Relaxed point defects in Mg2CdZnS4 (I-42m)

Each is one defect in a periodic cell, named by the atoms that it adds and removes. Nearby atoms may have rearranged, and its site needn't be the most stable one. Unless it was free, the lattice is the bulk crystal's, which may come from another functional.

S in place of one Mg atom (Cd6Mg11S25Zn6, charge +2), loosely relaxed in r2SCAN:
48
Lattice="2.8347 -8.504 -5.5909 2.8347 8.504 -5.5909 8.504 -2.8347 5.5909" pbc="T T T"
Mg 5.652 -2.878 -8.355
Mg 8.545 -0.073 -8.332
S 4.426 4.203 -7.22
S 4.354 -1.331 -6.983
S 6.946 -4.333 -6.89
S 10.061 -1.387 -6.93
S 7.095 1.144 -6.843
Zn 5.671 -5.786 -5.606
Cd 8.478 2.792 -5.57
Cd 8.504 -2.832 -5.531
Zn 5.673 -0.068 -5.503
S 4.068 -4.364 -4.188
S 10.081 -4.3 -4.174
S 12.773 -1.106 -4.171
S 4.355 1.333 -4.165
S 4.344 6.941 -4.165
S 6.952 -7.004 -4.147
S 6.928 -1.44 -4.111
S 9.976 1.297 -4.147
S 7.013 4.306 -4.13
S 2.738 -5.578 -2.88
Mg 8.49 -5.612 -2.845
Mg 2.814 0.027 -2.806
Mg 8.418 -0.022 -2.783
Mg 5.605 -2.881 -2.687
Mg 11.367 -2.817 -2.738
Mg 5.622 2.853 -2.726
S 9.813 -7.147 -1.476
S 7.133 -4.209 -1.381
S 4.121 -1.478 -1.394
S 9.807 -1.517 -1.438
S 1.462 1.528 -1.425
S 7.154 1.523 -1.381
S 9.892 4.162 -1.353
Zn 8.403 -8.34 -0.099
Cd 11.173 -5.531 -0.134
Zn 8.443 -2.816 -0.028
Cd 11.279 -0.144 0.042
Cd 0.123 -0.049 -0.031
Cd 5.653 0.037 0.012
Zn 8.503 2.831 0.002
Zn 3.03 -2.737 0.153
S 9.795 -4.111 1.398
S 7.141 -1.497 1.382
S 9.88 1.493 1.351
Mg 8.442 -5.622 2.697
Mg 8.487 0.018 2.728
Mg 5.719 -2.851 2.823

S in place of one Mg atom (Cd6Mg11S25Zn6, charge +4), relaxed in r2SCAN:
48
Lattice="2.8347 -8.504 -5.5909 2.8347 8.504 -5.5909 8.504 -2.8347 5.5909" pbc="T T T"
Mg 5.666 -2.927 -8.36
S 5.651 2.826 -8.401
S 6.762 1.617 -7.164
S 4.538 4.041 -7.2
S 4.337 -1.414 -6.962
S 9.945 -1.311 -6.988
S 6.986 -4.329 -6.9
Zn 5.868 -5.936 -5.753
Cd 8.525 -2.848 -5.534
Zn 5.374 -0.23 -5.34
S 7.039 -7.002 -4.156
S 10.156 -4.259 -4.224
S 6.934 -1.392 -4.176
S 9.893 1.319 -4.249
S 4.329 1.363 -4.14
S 7.013 4.345 -4.085
S 4.317 6.965 -4.14
S 4.058 -4.574 -4.002
S 12.962 -1.131 -4.023
Mg 5.671 -8.497 -2.873
Mg 8.597 -5.592 -2.903
Mg 2.807 0.01 -2.789
Mg 8.41 -0.007 -2.786
Mg 5.672 -2.823 -2.654
Mg 11.372 -2.846 -2.69
Mg 5.66 2.846 -2.706
S 9.851 -7.171 -1.499
S 9.803 -1.517 -1.464
S 7.222 -4.188 -1.449
S 4.144 -1.469 -1.384
S 1.477 1.528 -1.43
S 7.181 1.526 -1.378
S 9.914 4.126 -1.408
Zn 8.254 -8.202 -0.286
Cd 11.143 -5.607 -0.095
Cd 0.177 -0.133 -0.142
Zn 8.492 -2.826 -0.015
Cd 5.738 0.008 0.013
Zn 8.545 2.827 -0.023
Cd 5.724 -5.454 0.063
Cd 11.215 -0.175 0.063
Zn 3.129 -2.598 0.276
S 9.891 1.496 1.343
S 9.825 -4.154 1.409
S 7.175 -1.538 1.388
Mg 8.45 -5.684 2.646
Mg 8.518 -0.002 2.694
Mg 5.729 -2.808 2.866

S in place of one Mg atom (Cd6Mg11S25Zn6, charge -2), loosely relaxed in r2SCAN:
48
Lattice="2.8347 -8.504 -5.5909 2.8347 8.504 -5.5909 8.504 -2.8347 5.5909" pbc="T T T"
Cd 5.676 0.007 -11.153
Mg 5.699 -2.863 -8.507
S 4.234 3.502 -7.753
S 7.029 -4.366 -7.089
S 4.329 -1.421 -7.05
S 10.004 -1.318 -7.026
S 6.904 1.357 -7.026
S 4.076 5.045 -6.263
Cd 8.523 -2.869 -5.667
Zn 5.728 -0.054 -5.695
Cd 8.395 2.759 -5.681
Zn 5.681 -5.623 -5.597
Cd 2.927 -2.963 -5.548
Zn 11.341 -0.054 -5.547
S 9.927 1.324 -4.257
S 7.067 -6.994 -4.223
S 4.376 -4.428 -4.184
S 10.009 -4.397 -4.248
S 7.009 -1.408 -4.235
S 12.624 -1.405 -4.249
S 4.35 1.247 -4.22
S 7.097 4.352 -4.138
S 4.411 7.16 -4.058
Mg 5.684 -2.942 -2.865
Mg 11.365 -2.877 -2.86
Mg 8.51 -0.065 -2.861
Mg 5.681 2.807 -2.885
Mg 8.544 -5.695 -2.794
Mg 2.85 -0.07 -2.801
Mg 11.376 2.671 -2.792
Mg 5.677 -8.338 -2.691
S 9.738 -1.654 -1.466
S 7.215 1.493 -1.476
S 9.846 -7.212 -1.408
S 7.163 -4.242 -1.404
S 4.32 -1.471 -1.424
S 1.557 1.461 -1.422
S 9.856 4.159 -1.439
Cd 11.348 -0.195 -0.131
Zn 8.498 -2.954 0.013
Cd 5.775 0.032 0.007
Zn 8.561 2.809 -0.045
Zn 3.114 -2.589 0.202
S 9.859 -4.262 1.407
S 7.218 -1.539 1.403
S 9.824 1.403 1.351
Mg 5.715 -2.817 2.842
Mg 8.533 -0.035 2.819

S in place of one Mg atom (Cd6Mg11S25Zn6, charge +3, atomic moments summing to 0.7 μB), relaxed in r2SCAN:
48
Lattice="2.8347 -8.504 -5.5909 2.8347 8.504 -5.5909 8.504 -2.8347 5.5909" pbc="T T T"
Mg 5.656 -2.893 -8.353
Mg 8.592 -0.079 -8.37
S 4.443 4.123 -7.288
S 4.357 -1.34 -6.982
S 6.961 -4.325 -6.885
S 10.063 -1.375 -6.916
S 7.134 1.149 -6.792
Zn 5.771 -5.879 -5.695
Cd 8.522 -2.844 -5.517
Zn 5.605 -0.073 -5.484
S 6.988 -7.005 -4.152
S 10.119 -4.295 -4.194
S 12.828 -1.092 -4.171
S 9.94 1.302 -4.196
S 4.354 1.359 -4.165
S 3.98 -4.471 -4.122
S 6.922 -1.421 -4.143
S 7.027 4.338 -4.11
S 4.341 6.964 -4.135
S 2.716 -5.608 -2.917
Mg 8.529 -5.597 -2.872
Mg 2.818 0.026 -2.829
Mg 8.411 -0.017 -2.787
Mg 5.601 -2.858 -2.686
Mg 11.365 -2.826 -2.73
Mg 5.636 2.868 -2.725
S 9.829 -7.146 -1.495
S 9.802 -1.517 -1.456
S 1.471 1.528 -1.451
S 7.157 -4.183 -1.428
S 4.119 -1.465 -1.395
S 7.168 1.536 -1.392
S 9.919 4.142 -1.374
Zn 8.404 -8.305 -0.131
Cd 11.153 -5.529 -0.146
Cd 0.173 -0.093 -0.094
Cd 5.687 -5.592 0.036
Zn 8.45 -2.812 -0.032
Cd 11.256 -0.158 0.038
Cd 5.695 0.036 -0.002
Zn 8.529 2.826 -0.014
Zn 3.1 -2.636 0.241
S 9.9 1.497 1.339
S 9.8 -4.115 1.386
S 7.156 -1.499 1.377
Mg 8.439 -5.637 2.652
Mg 8.502 0.026 2.703
Mg 5.752 -2.836 2.842

S in place of one Mg atom (Cd6Mg11S25Zn6, charge +1, atomic moments summing to 0.7 μB), relaxed in r2SCAN:
48
Lattice="2.8347 -8.504 -5.5909 2.8347 8.504 -5.5909 8.504 -2.8347 5.5909" pbc="T T T"
Mg 5.661 -2.864 -8.364
Mg 8.498 -0.031 -8.368
S 10.007 -1.36 -6.973
S 4.359 -1.332 -6.983
S 4.315 4.318 -7.017
S 6.986 -4.343 -6.949
S 7.03 1.247 -6.94
Zn 5.69 -5.734 -5.598
Cd 8.502 -2.841 -5.555
Zn 5.691 -0.017 -5.556
Cd 8.476 2.79 -5.605
S 6.981 -7.01 -4.163
S 4.304 -4.303 -4.22
S 10.034 -4.333 -4.17
S 12.647 -1.288 -4.199
S 4.35 1.312 -4.156
S 9.994 1.312 -4.168
S 7.011 4.307 -4.159
S 4.339 6.946 -4.186
S 6.977 -1.373 -4.148
S 2.544 -5.379 -3.011
Mg 8.495 -5.656 -2.8
Mg 2.826 -0.002 -2.783
Mg 8.472 -0.008 -2.784
Mg 5.658 2.831 -2.757
Mg 8.512 5.663 -2.781
Mg 11.334 -2.856 -2.734
Mg 5.672 -2.843 -2.719
S 9.827 -7.17 -1.417
S 7.164 -4.193 -1.372
S 4.148 -1.505 -1.386
S 9.819 -1.513 -1.405
S 1.485 1.507 -1.399
S 7.166 1.5 -1.378
S 9.843 4.177 -1.363
Zn 8.44 -8.445 -0.051
Cd 11.28 -5.61 -0.062
Zn 8.484 -2.838 0.006
Cd 0.063 -0.032 -0.004
Cd 5.664 0.005 0.019
Zn 8.496 2.829 0.01
Zn 2.931 -2.822 0.068
Cd 11.295 -0.106 0.066
S 9.825 -4.157 1.414
S 7.163 -1.513 1.405
S 9.847 1.493 1.39
Mg 8.444 -5.631 2.753
Mg 8.491 0 2.781

S in place of one Mg atom (Cd6Mg11S25Zn6, charge -1, atomic moments summing to 0.7 μB), loosely relaxed in r2SCAN:
48
Lattice="2.8347 -8.504 -5.5909 2.8347 8.504 -5.5909 8.504 -2.8347 5.5909" pbc="T T T"
Mg 5.673 -2.83 -8.357
Mg 8.467 0.071 -8.336
S 4.823 3.731 -8.282
S 9.986 -1.359 -7.054
S 7.042 -4.36 -7.039
S 4.334 -1.342 -6.991
S 6.946 1.319 -7.013
S 4.037 4.579 -6.545
Cd 8.445 2.75 -5.693
Zn 5.695 -5.681 -5.619
Cd 2.876 -2.897 -5.582
Cd 8.52 -2.846 -5.609
Zn 11.303 -0.06 -5.611
Zn 5.762 -0.035 -5.636
Cd 2.741 2.659 -5.381
Zn 5.766 5.745 -5.406
S 4.422 -4.35 -4.276
S 12.624 -1.378 -4.282
S 7.025 -7.019 -4.204
S 10.032 -4.352 -4.208
S 7.024 -1.38 -4.166
S 9.963 1.292 -4.233
S 7.06 4.298 -4.166
S 4.392 1.241 -4.137
S 4.332 7.041 -4.135
Mg 8.52 -5.674 -2.814
Mg 5.668 -2.911 -2.828
Mg 11.39 -2.829 -2.824
Mg 2.851 -0.066 -2.772
Mg 8.516 -0.024 -2.803
Mg 5.709 2.8 -2.802
Mg 8.539 5.644 -2.781
S 9.875 4.119 -1.46
S 9.807 -7.179 -1.401
S 7.184 -4.195 -1.4
S 4.18 -1.571 -1.38
S 9.855 -1.524 -1.406
S 1.528 1.465 -1.428
S 7.194 1.468 -1.389
Zn 8.507 -2.864 -0.011
Cd 5.681 -0.028 0.009
Zn 8.542 2.839 -0.029
Cd 11.323 5.661 -0.012
S 9.861 -4.169 1.376
S 7.198 -1.523 1.405
S 9.801 1.502 1.462
Mg 8.573 -5.777 2.678
Mg 8.482 -0.017 2.847

S in place of one Cd atom (Cd5Mg12S25Zn6, charge +4), loosely relaxed in r2SCAN:
48
Lattice="2.8347 -8.504 -5.5909 2.8347 8.504 -5.5909 8.504 -2.8347 5.5909" pbc="T T T"
Mg 5.495 -2.856 -8.336
S 6.938 -4.324 -7.05
S 9.874 -1.29 -7.084
S 4.355 -1.288 -6.965
S 4.345 4.207 -7.007
S 6.982 1.344 -6.912
Cd 2.837 -2.776 -5.594
Cd 8.423 -2.8 -5.616
Cd 2.836 2.703 -5.577
Zn 5.647 0.014 -5.5
Cd 8.528 2.847 -5.544
Zn 5.898 -5.407 -5.333
S 12.922 -1.605 -4.506
S 4.019 7.284 -4.48
S 9.969 -4.32 -4.253
S 7.06 -6.991 -4.216
S 4.32 -4.284 -4.176
S 7.001 -1.319 -4.178
S 4.297 1.307 -4.081
S 10.065 1.326 -4.138
S 7.004 4.355 -4.098
Mg 5.617 -8.317 -2.816
Mg 2.961 -5.699 -2.792
Mg 8.502 -5.611 -2.784
Mg 11.313 -2.976 -2.786
Mg 5.707 -2.805 -2.778
Mg 2.855 -0.147 -2.808
Mg 8.535 -0.046 -2.806
Mg 5.654 2.815 -2.758
S 9.895 -1.541 -1.474
S 9.852 -7.127 -1.416
S 7.15 -4.178 -1.385
S 4.193 -1.51 -1.356
S 7.259 1.536 -1.44
S 1.235 1.219 -1.104
S 10.122 4.458 -1.126
Zn 8.212 -8.225 -0.313
Zn 3.116 -3.163 -0.263
Zn 8.528 -2.844 -0.083
Cd 5.742 0.019 -0.044
S 11.321 5.667 -0.005
Zn 8.271 2.535 0.306
S 7.216 -1.514 1.343
S 9.815 -4.142 1.381
S 9.842 1.372 1.457
Mg 5.64 -2.654 2.722
Mg 8.679 -5.717 2.751
Mg 8.392 -0.044 2.811

S in place of one Cd atom (Cd5Mg12S25Zn6, charge +2), loosely relaxed in r2SCAN:
48
Lattice="2.8347 -8.504 -5.5909 2.8347 8.504 -5.5909 8.504 -2.8347 5.5909" pbc="T T T"
Mg 5.664 -2.844 -8.383
Mg 8.457 -0.006 -8.413
S 6.937 -4.407 -6.998
S 4.362 -1.298 -7.037
S 9.952 -1.315 -7.002
S 6.975 1.325 -7.009
S 4.357 4.289 -6.978
Cd 8.444 -2.835 -5.624
Zn 5.656 0.009 -5.573
Cd 2.849 2.779 -5.594
Zn 5.785 -5.544 -5.368
S 12.612 -1.284 -4.355
S 4.406 6.882 -4.251
S 7.02 -7.044 -4.193
S 4.292 -4.301 -4.194
S 9.98 -4.317 -4.21
S 7.002 -1.316 -4.198
S 4.309 1.307 -4.123
S 10.025 1.391 -4.149
S 7.062 4.308 -4.128
Mg 2.838 -5.686 -2.819
Mg 8.48 -5.648 -2.802
Mg 5.681 -2.817 -2.809
Mg 11.342 -2.845 -2.831
Mg 2.847 -0.12 -2.809
Mg 8.531 -0.009 -2.816
Mg 5.678 2.817 -2.779
S 9.818 -7.138 -1.425
S 7.159 -4.162 -1.422
S 4.192 -1.519 -1.388
S 9.868 -1.506 -1.443
S 7.265 1.553 -1.407
S 1.217 1.25 -1.213
S 10.064 4.435 -1.219
Zn 8.396 -8.392 -0.087
Cd 11.349 -5.625 -0.074
Zn 8.521 -2.839 -0.068
Cd 5.711 0.017 -0.062
S 11.296 -11.315 -0.032
Cd 5.671 -5.677 -0.039
Zn 2.936 -2.933 -0.021
Zn 8.405 2.688 0.224
S 7.187 -1.514 1.344
S 9.833 -4.159 1.36
S 9.853 1.418 1.467
Mg 8.633 -5.678 2.786
Mg 5.647 -2.71 2.759
Mg 8.384 -0.016 2.787

S in place of one Cd atom (Cd5Mg12S25Zn6, charge +3, atomic moments summing to 0.7 μB), loosely relaxed in r2SCAN:
48
Lattice="2.8347 -8.504 -5.5909 2.8347 8.504 -5.5909 8.504 -2.8347 5.5909" pbc="T T T"
Mg 5.495 -2.831 -8.333
S 6.987 -4.271 -7.075
S 9.883 -1.297 -7.079
S 6.991 1.337 -6.952
S 4.374 4.222 -6.999
S 4.307 -1.323 -6.917
Cd 8.449 -2.807 -5.594
Zn 5.679 -0.007 -5.551
Cd 2.847 2.73 -5.563
Zn 5.756 -5.55 -5.545
S 13.977 -2.86 -5.548
Cd 8.584 2.758 -5.549
S 12.699 -1.623 -4.388
S 3.853 7.293 -4.405
S 7.021 -6.981 -4.247
S 4.34 -4.334 -4.193
S 9.918 -4.337 -4.188
S 7.012 -1.314 -4.173
S 4.372 1.323 -4.149
S 10.115 1.279 -4.109
S 7.081 4.312 -4.114
Mg 5.622 -8.342 -2.849
Mg 2.922 -5.714 -2.829
Mg 8.453 -5.669 -2.759
Mg 5.719 -2.843 -2.804
Mg 2.904 -0.073 -2.834
Mg 8.522 -0.03 -2.777
Mg 5.666 2.832 -2.775
Mg 11.237 -2.989 -2.697
S 1.717 1.682 -1.535
S 9.852 -7.167 -1.406
S 7.155 -4.182 -1.36
S 4.211 -1.518 -1.384
S 9.844 -1.526 -1.399
S 7.23 1.542 -1.422
S 9.921 4.355 -1.09
Zn 3.199 -3.202 -0.278
Zn 8.366 -8.412 -0.192
Zn 8.499 -2.852 -0.003
Cd 5.726 0.002 -0.002
Cd 11.296 -5.659 0.058
Zn 8.334 2.702 0.195
S 9.804 -4.147 1.449
S 7.212 -1.494 1.408
S 9.854 1.479 1.366
Mg 8.623 -5.685 2.842
Mg 5.668 -2.697 2.782
Mg 8.483 0.042 2.758

S in place of one Cd atom (Cd5Mg12S25Zn6, charge +1, atomic moments summing to 0.6 μB), relaxed in r2SCAN:
48
Lattice="2.8347 -8.504 -5.5909 2.8347 8.504 -5.5909 8.504 -2.8347 5.5909" pbc="T T T"
Mg 5.679 -2.82 -8.382
Mg 8.48 -0.024 -8.374
Mg 5.673 2.816 -8.351
S 6.935 -4.412 -6.992
S 4.348 -1.326 -6.995
S 9.997 -1.322 -6.952
S 7.004 1.324 -6.972
S 4.372 4.33 -6.945
Cd 8.459 -2.846 -5.622
Zn 5.665 0.001 -5.577
Zn 11.295 0.043 -5.556
Cd 2.852 2.799 -5.611
Zn 5.707 5.661 -5.541
Zn 5.738 -5.608 -5.43
S 7.011 -7.044 -4.189
S 4.302 -4.343 -4.183
S 9.996 -4.325 -4.195
S 6.999 -1.333 -4.186
S 12.582 -1.246 -4.132
S 4.325 1.315 -4.148
S 10.001 1.392 -4.146
S 7.036 4.325 -4.141
S 4.398 6.927 -4.146
Mg 8.498 -5.678 -2.794
Mg 5.676 -2.844 -2.803
Mg 11.339 -2.84 -2.782
Mg 2.865 -0.12 -2.843
Mg 8.527 -0.011 -2.806
Mg 5.674 2.829 -2.789
S 9.815 -7.189 -1.408
S 7.17 -4.179 -1.421
S 4.188 -1.526 -1.397
S 9.832 -1.512 -1.4
S 1.329 1.315 -1.414
S 7.249 1.557 -1.408
S 10.022 4.349 -1.403
Cd 11.35 -5.683 -0.066
Cd 5.689 0.021 -0.068
Cd 5.667 -5.659 -0.01
Zn 8.496 -2.85 -0.029
Zn 8.449 2.748 0.161
S 9.847 -4.188 1.344
S 7.162 -1.499 1.345
S 9.863 1.463 1.432
Mg 8.63 -5.702 2.774
Mg 5.64 -2.736 2.762
Mg 8.42 0.003 2.751
S 8.361 -2.687 5.239

S in place of one Zn atom (Cd6Mg12S25Zn5, charge +4), loosely relaxed in r2SCAN:
48
Lattice="2.8347 -8.504 -5.5909 2.8347 8.504 -5.5909 8.504 -2.8347 5.5909" pbc="T T T"
Mg 5.83 -2.918 -8.44
Mg 8.584 -0.16 -8.437
Mg 5.562 2.857 -8.414
S 7.008 -4.44 -6.993
S 4.359 4.379 -6.998
S 10.022 -1.351 -6.94
S 4.475 -1.2 -6.77
S 6.883 1.183 -6.762
Cd 8.736 -3.113 -5.783
Zn 5.67 -5.78 -5.579
S 5.668 -0.003 -5.6
S 4.458 1.183 -4.452
S 6.835 -1.207 -4.424
S 4.345 -4.434 -4.171
S 12.713 -1.357 -4.218
S 10.05 1.339 -4.211
S 6.984 4.381 -4.192
S 4.314 7.022 -4.218
S 6.949 -7.005 -4.095
S 10.058 -4.367 -4.086
Mg 11.266 -2.679 -2.864
Mg 8.495 -5.693 -2.759
Mg 2.747 -0.139 -2.755
Mg 8.51 0.177 -2.781
Mg 5.799 2.866 -2.76
Mg 5.503 -2.909 -2.728
S 7.174 -4.099 -1.474
S 9.741 -1.453 -1.465
S 1.559 1.489 -1.465
S 9.843 -7.205 -1.424
S 4.183 -1.458 -1.382
S 9.812 4.145 -1.408
S 7.148 1.507 -1.335
Cd 11.086 0.262 -0.246
Zn 8.545 -8.515 -0.003
Zn 2.841 -2.784 -0.004
Zn 8.441 -2.774 -0.018
Zn 8.527 2.855 0.033
Cd 5.648 0.022 0.093
Cd 11.147 -5.895 0.214
Cd 5.887 -5.429 0.201
S 9.801 -4.138 1.329
S 7.17 -1.498 1.408
S 9.837 1.549 1.478
Mg 8.508 -5.619 2.791
Mg 5.699 -2.813 2.808
Mg 8.514 -0.032 2.791
Cd 8.512 -2.838 5.488

S in place of one Zn atom (Cd6Mg12S25Zn5, charge +3, atomic moments summing to 0.7 μB), loosely relaxed in r2SCAN:
48
Lattice="2.8347 -8.504 -5.5909 2.8347 8.504 -5.5909 8.504 -2.8347 5.5909" pbc="T T T"
Mg 5.774 -2.887 -8.428
Mg 8.561 -0.106 -8.416
Mg 5.59 2.861 -8.408
S 7.001 -4.402 -6.999
S 10.025 -1.341 -6.956
S 4.35 4.371 -6.993
S 4.388 -1.289 -6.859
S 6.975 1.286 -6.877
Cd 8.657 -3.014 -5.727
Zn 5.676 -5.74 -5.583
S 5.666 0 -5.6
S 6.92 -1.285 -4.324
S 4.378 1.265 -4.338
S 4.351 -4.407 -4.174
S 12.703 -1.351 -4.204
S 10.036 1.336 -4.202
S 6.989 4.372 -4.191
S 4.323 7.02 -4.201
S 6.965 -7.003 -4.127
S 10.04 -4.36 -4.125
Mg 8.5 -5.691 -2.772
Mg 11.295 -2.736 -2.842
Mg 2.772 -0.095 -2.765
Mg 8.516 0.118 -2.782
Mg 5.76 2.863 -2.773
Mg 5.555 -2.881 -2.749
S 7.17 -4.125 -1.457
S 9.845 -7.194 -1.412
S 4.174 -1.473 -1.39
S 9.771 -1.484 -1.446
S 1.545 1.499 -1.443
S 7.149 1.499 -1.366
S 9.816 4.154 -1.404
Cd 11.174 0.163 -0.169
Zn 8.534 -8.511 0.009
Zn 2.837 -2.796 0.003
Zn 8.454 -2.803 -0.011
Zn 8.514 2.842 0.01
Cd 5.806 -5.515 0.132
Cd 5.653 0.01 0.063
Cd 11.208 -5.825 0.157
S 9.808 -4.145 1.356
S 7.172 -1.5 1.403
S 9.833 1.532 1.45
Mg 8.5 -5.633 2.796
Mg 5.693 -2.819 2.802
Mg 8.509 -0.025 2.793
Cd 8.512 -2.839 5.518

Mg in place of one S atom (Cd6Mg13S23Zn6, charge +2), relaxed in r2SCAN:
48
Lattice="2.8347 -8.504 -5.5909 2.8347 8.504 -5.5909 8.504 -2.8347 5.5909" pbc="T T T"
Mg 5.733 -2.848 -8.402
S 7.02 -4.323 -6.977
S 9.999 -1.363 -7.042
S 4.41 -1.282 -7.048
S 4.408 4.239 -6.967
Mg 5.898 2.674 -5.76
Zn 5.711 -5.693 -5.622
Cd 8.558 -2.866 -5.592
Zn 5.511 -0.371 -5.321
S 4.427 -4.255 -4.288
S 12.699 -1.404 -4.278
S 10.053 1.27 -4.251
S 7.017 -6.985 -4.191
S 10.068 -4.349 -4.21
S 4.424 1.397 -4.244
S 6.969 4.258 -4.25
S 4.337 7.072 -4.173
S 7.064 -1.411 -4.11
Mg 2.678 -5.414 -3.251
Mg 5.724 -8.479 -2.812
Mg 8.568 -5.668 -2.828
Mg 11.348 -2.822 -2.83
Mg 2.853 -0.023 -2.786
Mg 8.553 0.014 -2.8
Mg 5.729 -2.924 -2.697
Mg 5.748 2.868 -2.618
S 9.863 4.115 -1.459
S 9.864 -7.209 -1.436
S 7.209 -4.284 -1.365
S 9.809 -1.578 -1.426
S 4.207 -1.501 -1.414
S 1.558 1.506 -1.444
S 7.223 1.458 -1.363
Cd 5.716 -6.213 -0.525
Zn 8.521 -8.559 -0.068
Cd 11.355 -5.657 -0.128
Zn 8.494 -2.92 0.02
Cd 5.702 -0.023 0.039
Cd 11.126 -0.017 -0.036
Zn 8.547 2.833 -0.009
Zn 2.898 -2.689 0.074
S 9.917 -4.201 1.386
S 7.196 -1.558 1.398
S 9.855 1.524 1.427
Mg 8.49 -5.676 2.696
Mg 5.682 -2.89 2.746
Mg 8.52 -0.032 2.767
Cd 8.543 -2.868 5.461

Mg in place of one S atom (Cd6Mg13S23Zn6, charge +4), loosely relaxed in r2SCAN:
48
Lattice="2.8347 -8.504 -5.5909 2.8347 8.504 -5.5909 8.504 -2.8347 5.5909" pbc="T T T"
Mg 5.62 -2.842 -8.514
S 4.294 -1.367 -7.101
S 9.906 -1.344 -7.119
S 4.316 4.25 -7.065
S 6.843 -4.159 -6.91
Zn 5.586 -5.676 -5.655
Cd 8.508 -2.794 -5.614
Cd 2.888 2.892 -5.509
Zn 5.184 -0.443 -5.335
S 12.582 -1.376 -4.364
S 4.28 6.917 -4.371
S 7.029 -6.961 -4.347
S 10.009 -4.337 -4.318
S 9.796 1.298 -4.294
S 6.957 4.101 -4.284
S 4.361 -4.3 -4.235
S 7.068 -1.132 -4.211
S 4.491 1.374 -4.138
Mg 7.145 1.47 -4.118
Mg 5.942 -8.784 -3.321
Mg 2.527 -5.409 -3.255
Mg 8.561 -5.704 -2.936
Mg 11.331 -2.866 -2.916
Mg 5.673 -2.795 -2.849
Mg 2.802 -0.037 -2.773
Mg 11.307 2.786 -2.808
Mg 8.458 5.638 -2.837
Mg 8.722 -0.178 -2.514
Mg 5.498 3.011 -2.48
S 7.403 -3.978 -1.636
S 9.771 -7.199 -1.468
S 1.494 1.528 -1.492
S 7.201 1.499 -1.545
S 9.808 4.147 -1.52
S 4.178 -1.54 -1.441
S 10.081 -1.594 -1.281
Zn 8.421 -8.542 -0.17
Zn 2.811 -2.902 -0.156
Cd 11.275 -5.722 -0.108
Cd 5.706 -0.026 -0.103
Zn 8.554 2.871 -0.07
Zn 8.633 -2.806 0.046
Cd 6.274 -5.053 0.153
S 7.127 -1.57 1.319
S 9.767 1.483 1.342
S 9.846 -4.246 1.401
Mg 8.438 -0.035 2.728
Cd 8.488 -2.836 5.41

Mg in place of one S atom (Cd6Mg13S23Zn6, charge -2), relaxed in r2SCAN:
48
Lattice="2.8347 -8.504 -5.5909 2.8347 8.504 -5.5909 8.504 -2.8347 5.5909" pbc="T T T"
Mg 5.607 -3.056 -8.615
Mg 5.581 0.022 -7.797
S 3.947 -1.692 -7.493
S 6.958 -4.303 -7.054
S 9.901 -1.161 -7.031
S 4.537 4.276 -7.004
Cd 8.16 2.443 -5.846
Cd 8.35 -2.673 -5.706
Cd 3.048 2.681 -5.719
Zn 5.695 -5.617 -5.582
Cd 2.841 -8.449 -5.529
Zn 11.291 0.011 -5.528
Zn 5.692 5.652 -5.466
Zn 6.24 0.601 -5.37
S 9.829 -4.37 -4.433
S 7.075 -6.967 -4.272
S 4.409 -4.211 -4.23
S 12.662 -1.336 -4.083
S 10.098 1.375 -4.103
S 7.062 4.401 -4.108
S 4.312 7.042 -4.086
S 7.046 -1.353 -4.023
S 4.299 1.371 -3.988
Mg 11.063 -2.885 -3.026
Mg 8.488 -5.634 -2.789
Mg 8.596 0.014 -2.792
Mg 5.717 2.897 -2.79
Mg 5.744 -2.86 -2.672
Mg 2.841 0.015 -2.684
Mg 11.439 2.802 -2.719
Mg 8.468 5.761 -2.73
Mg 5.527 -7.975 -2.647
Mg 3.393 -5.766 -2.615
S 9.813 -7.197 -1.404
S 9.873 -1.556 -1.397
S 7.203 1.495 -1.448
S 1.472 1.551 -1.358
S 9.883 4.214 -1.386
S 7.223 -4.207 -1.301
S 4.171 -1.512 -1.332
Zn 8.517 2.832 -0.065
Cd 11.283 -5.666 0.04
Zn 8.513 -2.856 0.023
Cd 5.731 -0.004 -0.021
S 9.83 1.322 1.163
S 7.19 -1.5 1.432
S 9.872 -4.135 1.474
Mg 8.515 0.03 2.776

Mg in place of one S atom (Cd6Mg13S23Zn6, charge -4), relaxed in r2SCAN:
48
Lattice="2.8347 -8.504 -5.5909 2.8347 8.504 -5.5909 8.504 -2.8347 5.5909" pbc="T T T"
Mg 5.637 -3.01 -8.648
S 4.047 -1.607 -7.476
S 10.082 -1.224 -7.15
Mg 5.793 0.103 -7.213
S 4.421 4.405 -7.068
S 6.961 -4.113 -6.929
Cd 4.028 1.909 -6.15
Cd 7.612 -1.627 -6.131
Cd 7.778 2.108 -6.002
Zn 5.704 -5.565 -5.641
Zn 5.649 5.63 -5.544
Zn 6.211 0.511 -4.576
S 9.812 -4.244 -4.452
S 7.035 -6.953 -4.296
S 12.635 -1.281 -4.305
S 4.304 7.05 -4.283
S 4.356 -4.271 -4.202
S 10.05 1.288 -4.176
S 6.994 4.369 -4.168
S 4.255 1.479 -3.581
S 7.135 -1.441 -3.547
Mg 11.149 -2.842 -3.055
Mg 8.52 -5.55 -2.878
Mg 5.608 -8.315 -2.798
Mg 2.964 -5.744 -2.772
Mg 11.336 2.786 -2.817
Mg 2.749 -0.04 -2.612
Mg 8.775 0.014 -2.555
Mg 5.742 3.075 -2.566
Mg 5.684 -3.021 -2.533
S 9.871 -7.122 -1.512
S 9.822 4.166 -1.461
S 1.421 1.581 -1.362
S 7.261 1.559 -1.383
S 10.038 -1.613 -1.275
S 4.17 -1.526 -1.316
S 7.149 -4.406 -1.221
Zn 8.483 -8.434 -0.1
Zn 8.509 -2.914 -0.09
Cd 5.74 0.03 -0.074
Cd 11.255 5.682 -0.057
Cd 11.345 -5.644 -0.029
Zn 8.508 2.872 0.144
S 9.913 1.337 1.122
S 7.219 -1.51 1.343
S 9.872 -4.169 1.437
Mg 5.667 -2.811 2.735
Mg 8.57 0.075 2.659
